Relaxed structures from a DFT study of GeH4 adsorbed on chlorinated monoclinic HfO2(-111), with 2.3 terminal Cl and 6.9 bridging Cl per nm²

They can include metastable forms and reference structures, such as a clean host or a free molecule. Learned potentials proposed many of the starting structures, and made any amorphous part.

A slab (Cl24GeH4Hf36O60), relaxed in r2SCAN+rVV10 with the first 42 atoms held:
125
Lattice="11.8704 0 0 -4.9449 11.0328 0 0 0 28" pbc="T T F"
Cl 4.511 2.11 5
Cl -1.092 5.788 5.001
Cl 5.171 9.465 5
Cl -0.351 2.509 5.469
Cl 5.913 6.187 5.468
Cl 0.31 9.863 5.469
Cl 7.944 3.608 5.684
Cl 2.34 7.286 5.684
Cl -3.265 10.963 5.684
Cl 7.888 0.628 5.99
Cl 2.283 4.305 5.99
Cl -3.322 7.982 5.99
O 10.39 0.469 7.192
Hf 9.594 2.335 7.177
O 4.785 4.146 7.191
Hf 3.989 6.012 7.177
O -0.821 7.824 7.192
Hf -1.616 9.69 7.177
Hf 3.752 2.41 7.281
Hf -1.853 6.087 7.281
Hf 4.412 9.765 7.281
O 4.139 0.48 7.472
O -1.466 4.158 7.473
O 4.799 7.835 7.473
Hf 6.124 0.074 7.667
Hf 0.519 3.752 7.667
Hf 6.784 7.429 7.666
O 1.78 2.051 7.759
O 8.045 5.729 7.76
O 2.44 9.406 7.759
Hf 0.452 0.42 7.875
Hf 6.717 4.098 7.874
Hf 1.112 7.775 7.874
O 5.896 2.092 8.122
O 0.29 5.77 8.122
O 6.556 9.447 8.122
O -0.585 2.196 8.509
O 5.681 5.873 8.509
O 0.076 9.551 8.509
O 8.383 2.891 8.671
O 2.777 6.569 8.671
O -2.828 10.246 8.671
O 3.76 2.921 9.388
O -1.846 6.599 9.389
O 4.42 10.276 9.388
O 6.624 0.19 9.748
O 1.019 3.868 9.747
O 7.284 7.545 9.748
O 0.229 0.289 9.986
O 6.495 3.967 9.985
O 0.889 7.644 9.985
Hf 5.439 2.032 10.283
Hf -0.167 5.71 10.284
Hf 6.098 9.387 10.284
O 4.191 0.409 10.451
O -1.413 4.087 10.451
O 4.852 7.764 10.451
Hf -0.273 2.316 10.623
Hf 5.993 5.993 10.623
Hf 0.387 9.67 10.622
Hf 8.527 3.477 10.667
Hf 2.923 7.155 10.667
Hf -2.683 10.832 10.667
O 9.672 1.692 10.828
O 4.067 5.369 10.829
O -1.538 9.046 10.829
Hf 8.43 0.062 10.982
Hf 2.824 3.739 10.981
Hf -2.782 7.416 10.982
O 1.754 1.82 11.296
O 8.02 5.497 11.296
O 2.415 9.175 11.295
O 7.239 1.909 11.515
O 1.633 5.586 11.516
O -3.972 9.263 11.517
O 4.497 2.843 11.883
O -1.109 6.519 11.885
O 5.157 10.198 11.884
O -0.124 2.906 12.643
O 6.143 6.583 12.643
O 0.537 10.26 12.642
O 8.845 3.587 12.751
O 3.241 7.264 12.75
O -2.367 10.94 12.751
O 7.975 0.001 13.145
O 2.371 3.679 13.145
O -3.234 7.355 13.146
Hf 1.546 1.678 13.412
Hf 7.812 5.354 13.413
Hf 2.208 9.033 13.412
O 0.208 0.058 13.509
O 6.471 3.736 13.505
O 0.868 7.415 13.505
Hf 7.731 2.022 13.571
Hf 2.127 5.701 13.569
Hf -3.479 9.377 13.572
O 9.717 1.622 13.806
O 4.112 5.301 13.809
O -1.494 8.977 13.809
Hf 4.499 3.369 13.991
Hf -1.105 7.045 13.989
Hf 5.16 10.725 13.992
O 3.462 1.628 14.112
Hf -1.354 3.443 14.139
O -2.143 5.306 14.121
Hf 4.912 7.121 14.137
O 4.124 8.984 14.115
Hf -0.694 10.798 14.136
Cl 5.981 1.466 15.264
Cl 0.382 5.148 15.26
Cl 6.646 8.822 15.268
Cl 0.313 2.17 15.607
Cl 6.579 5.845 15.608
Cl 0.973 9.522 15.605
Cl 8.575 3.252 15.8
Cl 2.986 6.938 15.811
Cl -2.62 10.616 15.811
Cl 3.778 3.664 16.285
Cl -1.82 7.349 16.288
Cl 4.443 11.023 16.287
H -0.966 4.24 17.823
H 8.714 5.147 18.554
Ge -1.738 4.829 18.997
H -1.041 6.093 19.468
H 10.103 3.804 20.12

A slab (Cl24GeH4Hf36O60), relaxed in r2SCAN+rVV10 with the first 42 atoms held:
125
Lattice="11.8704 0 0 -4.9449 11.0328 0 0 0 28" pbc="T T F"
Cl 4.511 2.11 5
Cl -1.092 5.788 5.001
Cl 5.171 9.465 5
Cl -0.351 2.509 5.469
Cl 5.913 6.187 5.468
Cl 0.31 9.863 5.469
Cl 7.944 3.608 5.684
Cl 2.34 7.286 5.684
Cl -3.265 10.963 5.684
Cl 7.888 0.628 5.99
Cl 2.283 4.305 5.99
Cl -3.322 7.982 5.99
O 10.39 0.469 7.192
Hf 9.594 2.335 7.177
O 4.785 4.146 7.191
Hf 3.989 6.012 7.177
O -0.821 7.824 7.192
Hf -1.616 9.69 7.177
Hf 3.752 2.41 7.281
Hf -1.853 6.087 7.281
Hf 4.412 9.765 7.281
O 4.139 0.48 7.472
O -1.466 4.158 7.473
O 4.799 7.835 7.473
Hf 6.124 0.074 7.667
Hf 0.519 3.752 7.667
Hf 6.784 7.429 7.666
O 1.78 2.051 7.759
O 8.045 5.729 7.76
O 2.44 9.406 7.759
Hf 0.452 0.42 7.875
Hf 6.717 4.098 7.874
Hf 1.112 7.775 7.874
O 5.896 2.092 8.122
O 0.29 5.77 8.122
O 6.556 9.447 8.122
O -0.585 2.196 8.509
O 5.681 5.873 8.509
O 0.076 9.551 8.509
O 8.383 2.891 8.671
O 2.777 6.569 8.671
O -2.828 10.246 8.671
O 3.76 2.921 9.388
O -1.846 6.599 9.389
O 4.42 10.276 9.388
O 6.624 0.19 9.748
O 1.019 3.868 9.748
O 7.284 7.545 9.748
O 0.229 0.289 9.986
O 6.495 3.967 9.985
O 0.889 7.644 9.986
Hf 5.438 2.032 10.283
Hf -0.167 5.711 10.284
Hf 6.099 9.387 10.284
O 4.192 0.409 10.451
O -1.413 4.087 10.45
O 4.851 7.764 10.451
Hf -0.273 2.315 10.623
Hf 5.992 5.993 10.623
Hf 0.387 9.67 10.623
Hf 8.528 3.478 10.666
Hf 2.922 7.154 10.667
Hf -2.683 10.832 10.667
O 9.672 1.692 10.829
O 4.067 5.368 10.829
O -1.538 9.047 10.828
Hf 8.43 0.061 10.981
Hf 2.824 3.739 10.982
Hf -2.781 7.417 10.982
O 1.754 1.82 11.296
O 8.02 5.498 11.295
O 2.415 9.174 11.296
O 7.239 1.909 11.514
O 1.633 5.585 11.517
O -3.972 9.264 11.517
O 4.496 2.841 11.884
O -1.109 6.521 11.884
O 5.157 10.198 11.883
O -0.123 2.906 12.643
O 6.142 6.583 12.643
O 0.536 10.258 12.643
O 8.847 3.588 12.749
O 3.238 7.262 12.751
O -2.366 10.941 12.751
O 7.976 0.001 13.143
O 2.371 3.678 13.146
O -3.236 7.356 13.146
Hf 1.546 1.677 13.413
Hf 7.813 5.356 13.412
Hf 2.206 9.033 13.412
O 0.206 0.058 13.507
O 6.473 3.738 13.503
O 0.868 7.413 13.51
Hf 7.733 2.024 13.566
Hf 2.126 5.699 13.572
Hf -3.48 9.377 13.573
O 9.717 1.623 13.808
O 4.111 5.299 13.812
O -1.495 8.977 13.808
Hf 4.501 3.367 13.989
Hf -1.106 7.047 13.993
Hf 5.158 10.724 13.991
O 3.46 1.629 14.118
Hf -1.354 3.443 14.137
O -2.141 5.307 14.116
Hf 4.911 7.12 14.137
O 4.122 8.983 14.113
Hf -0.695 10.798 14.138
Cl 5.987 1.466 15.246
Cl 0.381 5.144 15.268
Cl 6.642 8.823 15.267
Cl 0.311 2.166 15.607
Cl 6.579 5.845 15.607
Cl 0.974 9.525 15.607
Cl 8.587 3.259 15.809
Cl 2.986 6.936 15.813
Cl -2.627 10.611 15.807
Cl 3.791 3.661 16.291
Cl -1.823 7.344 16.288
Cl 4.431 11.021 16.285
H 4.536 0.55 17.888
H 6.316 2.225 18.312
Ge 5.21 1.402 18.956
H 4.18 2.322 19.588
H 5.808 0.485 20.012

A slab (Cl24GeH4Hf36O60), relaxed in r2SCAN+rVV10 with the first 42 atoms held:
125
Lattice="11.8704 0 0 -4.9449 11.0328 0 0 0 28" pbc="T T F"
Cl 4.511 2.11 5
Cl -1.092 5.788 5.001
Cl 5.171 9.465 5
Cl -0.351 2.509 5.469
Cl 5.913 6.187 5.468
Cl 0.31 9.863 5.469
Cl 7.944 3.608 5.684
Cl 2.34 7.286 5.684
Cl -3.265 10.963 5.684
Cl 7.888 0.628 5.99
Cl 2.283 4.305 5.99
Cl -3.322 7.982 5.99
O 10.39 0.469 7.192
Hf 9.594 2.335 7.177
O 4.785 4.146 7.191
Hf 3.989 6.012 7.177
O -0.821 7.824 7.192
Hf -1.616 9.69 7.177
Hf 3.752 2.41 7.281
Hf -1.853 6.087 7.281
Hf 4.412 9.765 7.281
O 4.139 0.48 7.472
O -1.466 4.158 7.473
O 4.799 7.835 7.473
Hf 6.124 0.074 7.667
Hf 0.519 3.752 7.667
Hf 6.784 7.429 7.666
O 1.78 2.051 7.759
O 8.045 5.729 7.76
O 2.44 9.406 7.759
Hf 0.452 0.42 7.875
Hf 6.717 4.098 7.874
Hf 1.112 7.775 7.874
O 5.896 2.092 8.122
O 0.29 5.77 8.122
O 6.556 9.447 8.122
O -0.585 2.196 8.509
O 5.681 5.873 8.509
O 0.076 9.551 8.509
O 8.383 2.891 8.671
O 2.777 6.569 8.671
O -2.828 10.246 8.671
O 3.76 2.921 9.388
O -1.846 6.599 9.389
O 4.42 10.276 9.388
O 6.624 0.19 9.748
O 1.019 3.868 9.748
O 7.284 7.545 9.748
O 0.229 0.289 9.986
O 6.495 3.967 9.985
O 0.889 7.644 9.985
Hf 5.438 2.032 10.284
Hf -0.167 5.71 10.284
Hf 6.099 9.387 10.284
O 4.191 0.409 10.451
O -1.413 4.087 10.451
O 4.852 7.764 10.451
Hf -0.273 2.315 10.623
Hf 5.993 5.993 10.623
Hf 0.387 9.67 10.622
Hf 8.527 3.477 10.667
Hf 2.923 7.155 10.666
Hf -2.683 10.832 10.667
O 9.672 1.692 10.829
O 4.067 5.369 10.828
O -1.538 9.046 10.829
Hf 8.43 0.061 10.981
Hf 2.824 3.739 10.981
Hf -2.781 7.417 10.982
O 1.754 1.819 11.296
O 8.02 5.497 11.296
O 2.415 9.175 11.295
O 7.238 1.908 11.516
O 1.633 5.586 11.516
O -3.972 9.263 11.518
O 4.497 2.843 11.883
O -1.109 6.52 11.884
O 5.157 10.199 11.884
O -0.124 2.905 12.643
O 6.143 6.582 12.643
O 0.537 10.261 12.642
O 3.24 7.264 12.75
O 8.844 3.585 12.751
O -2.367 10.94 12.751
O 7.975 0.001 13.145
O 2.37 3.678 13.144
O -3.235 7.355 13.147
Hf 1.546 1.678 13.412
Hf 7.812 5.354 13.413
Hf 2.208 9.033 13.412
O 0.207 0.058 13.509
O 6.472 3.736 13.506
O 0.868 7.415 13.506
Hf 7.73 2.022 13.57
Hf 2.127 5.701 13.569
Hf -3.479 9.377 13.573
O 9.715 1.623 13.81
O 4.111 5.3 13.808
O -1.494 8.977 13.809
Hf 4.498 3.369 13.991
Hf -1.105 7.046 13.992
Hf 5.16 10.725 13.992
O 3.463 1.628 14.113
Hf -1.353 3.443 14.138
O -2.142 5.305 14.116
Hf 4.912 7.121 14.137
O 4.124 8.984 14.114
Hf -0.694 10.798 14.136
Cl 5.983 1.467 15.265
Cl 0.383 5.146 15.259
Cl 6.645 8.823 15.268
Cl 0.313 2.169 15.607
Cl 6.578 5.845 15.607
Cl 0.972 9.522 15.606
Cl 8.579 3.259 15.805
Cl 2.985 6.938 15.81
Cl -2.619 10.614 15.812
Cl 3.777 3.664 16.286
Cl -1.825 7.341 16.287
Cl 4.438 11.022 16.286
H -0.892 4.5 17.862
H 10.405 2.204 18.603
Ge -1.523 3.677 18.977
H 8.901 4.108 19.148
H -0.754 3.917 20.267

A slab (Cl24GeH4Hf36O60), relaxed in r2SCAN+rVV10 with the first 42 atoms held:
125
Lattice="11.8704 0 0 -4.9449 11.0328 0 0 0 28" pbc="T T F"
Cl 4.511 2.11 5
Cl -1.092 5.788 5.001
Cl 5.171 9.465 5
Cl -0.351 2.509 5.469
Cl 5.913 6.187 5.468
Cl 0.31 9.863 5.469
Cl 7.944 3.608 5.684
Cl 2.34 7.286 5.684
Cl -3.265 10.963 5.684
Cl 7.888 0.628 5.99
Cl 2.283 4.305 5.99
Cl -3.322 7.982 5.99
O 10.39 0.469 7.192
Hf 9.594 2.335 7.177
O 4.785 4.146 7.191
Hf 3.989 6.012 7.177
O -0.821 7.824 7.192
Hf -1.616 9.69 7.177
Hf 3.752 2.41 7.281
Hf -1.853 6.087 7.281
Hf 4.412 9.765 7.281
O 4.139 0.48 7.472
O -1.466 4.158 7.473
O 4.799 7.835 7.473
Hf 6.124 0.074 7.667
Hf 0.519 3.752 7.667
Hf 6.784 7.429 7.666
O 1.78 2.051 7.759
O 8.045 5.729 7.76
O 2.44 9.406 7.759
Hf 0.452 0.42 7.875
Hf 6.717 4.098 7.874
Hf 1.112 7.775 7.874
O 5.896 2.092 8.122
O 0.29 5.77 8.122
O 6.556 9.447 8.122
O -0.585 2.196 8.509
O 5.681 5.873 8.509
O 0.076 9.551 8.509
O 8.383 2.891 8.671
O 2.777 6.569 8.671
O -2.828 10.246 8.671
O 3.76 2.921 9.389
O -1.846 6.599 9.389
O 4.42 10.276 9.388
O 6.624 0.19 9.748
O 1.019 3.868 9.748
O 7.284 7.545 9.747
O 0.229 0.289 9.985
O 6.495 3.966 9.985
O 0.89 7.644 9.986
Hf 5.439 2.032 10.283
Hf -0.167 5.71 10.284
Hf 6.098 9.387 10.283
O 4.192 0.409 10.45
O -1.413 4.087 10.451
O 4.851 7.764 10.451
Hf -0.273 2.315 10.623
Hf 5.993 5.993 10.622
Hf 0.387 9.671 10.623
Hf 8.528 3.477 10.667
Hf 2.922 7.154 10.667
Hf -2.683 10.832 10.667
O 9.672 1.691 10.829
O 4.067 5.368 10.829
O -1.538 9.047 10.828
Hf 8.43 0.061 10.981
Hf 2.824 3.739 10.982
Hf -2.781 7.417 10.981
O 1.755 1.82 11.296
O 8.02 5.497 11.295
O 2.414 9.175 11.296
O 7.239 1.909 11.515
O 1.633 5.585 11.518
O -3.972 9.264 11.515
O 4.496 2.841 11.884
O -1.108 6.521 11.884
O 5.157 10.198 11.883
O -0.122 2.905 12.643
O 6.142 6.583 12.642
O 0.536 10.261 12.643
O 8.846 3.587 12.75
O 3.239 7.262 12.751
O -2.365 10.942 12.751
O 7.976 0.001 13.145
O 2.371 3.677 13.146
O -3.235 7.356 13.146
Hf 1.547 1.677 13.413
Hf 7.813 5.356 13.412
Hf 2.207 9.033 13.412
O 0.206 0.058 13.505
O 6.474 3.737 13.504
O 0.868 7.413 13.509
Hf 7.733 2.023 13.569
Hf 2.127 5.699 13.572
Hf -3.479 9.378 13.571
O 9.717 1.623 13.809
O 4.111 5.299 13.809
O -1.494 8.977 13.806
Hf 4.501 3.368 13.989
Hf -1.105 7.047 13.992
Hf 5.159 10.724 13.991
O 3.462 1.628 14.121
Hf -1.353 3.443 14.137
O -2.141 5.306 14.114
Hf 4.911 7.121 14.136
O 4.123 8.984 14.112
Hf -0.694 10.798 14.139
Cl 5.988 1.47 15.26
Cl 0.381 5.145 15.268
Cl 6.642 8.821 15.264
Cl 0.314 2.167 15.608
Cl 6.578 5.844 15.605
Cl 0.974 9.525 15.607
Cl 8.591 3.26 15.811
Cl 2.986 6.938 15.811
Cl -2.635 10.607 15.8
Cl 3.785 3.671 16.288
Cl -1.823 7.345 16.287
Cl 4.439 11.02 16.286
H 4.643 0.557 17.816
H 2.463 1.471 18.567
Ge 3.884 1.147 18.997
H 4.59 2.408 19.465
H 3.86 0.12 20.119
